Relaxed structures from a DFT study of the recoil ejection of Cl from the surface of initially bare TiN(100), then modified (added Cl: 2.8 per nm²)

They can include metastable forms, forms that only their symmetry keeps from distorting, and reference structures, such as a clean host or a free molecule. Many lattices were held, and may come from another functional. Learned potentials proposed many of the starting structures, and made any amorphous part.

A slab (2 Cl, 32 N and 32 Ti atoms), relaxed in r2SCAN with the first 32 atoms held:
66
Lattice="8.4487 0 0 0 8.4487 0 0 0 22.8" pbc="T T F"
N 0 0 2
Ti 2.112 0 2
N 4.224 0 2
Ti 6.337 0 2
Ti 0 2.112 2
N 2.112 2.112 2
Ti 4.224 2.112 2
N 6.337 2.112 2
N 0 4.224 2
Ti 2.112 4.224 2
N 4.224 4.224 2
Ti 6.337 4.224 2
Ti 0 6.337 2
N 2.112 6.337 2
Ti 4.224 6.337 2
N 6.337 6.337 2
Ti 0 0 4.112
N 2.112 0 4.112
Ti 4.224 0 4.112
N 6.337 0 4.112
N 0 2.112 4.112
Ti 2.112 2.112 4.112
N 4.224 2.112 4.112
Ti 6.337 2.112 4.112
Ti 0 4.224 4.112
N 2.112 4.224 4.112
Ti 4.224 4.224 4.112
N 6.337 4.224 4.112
N 0 6.337 4.112
Ti 2.112 6.337 4.112
N 4.224 6.337 4.112
Ti 6.337 6.337 4.112
N 0 0 6.29
Ti 2.08 0 6.285
N 4.224 0 6.267
Ti 6.369 0 6.286
Ti 0 2.08 6.286
N 2.112 2.112 6.258
Ti 4.224 2.144 6.286
N 6.336 2.112 6.258
N 0 4.224 6.267
Ti 2.144 4.224 6.286
N 4.224 4.224 6.29
Ti 6.304 4.224 6.286
N 2.112 6.336 6.258
Ti 4.224 6.304 6.286
N 6.336 6.336 6.258
Ti 0 6.369 6.286
Ti 4.224 0 8.278
Ti 2.112 2.112 8.306
Ti 6.336 2.112 8.306
Ti 0 4.224 8.278
Ti 2.112 6.336 8.306
Ti 6.337 6.337 8.306
N 2.128 0 8.399
N 6.321 0 8.399
N 0 2.128 8.399
N 4.224 2.096 8.399
N 2.096 4.224 8.399
N 6.352 4.224 8.399
N 0 6.321 8.399
N 4.224 6.352 8.399
Ti 0 0 8.565
Ti 4.224 4.224 8.565
Cl 0 0 10.88
Cl 4.224 4.224 10.88
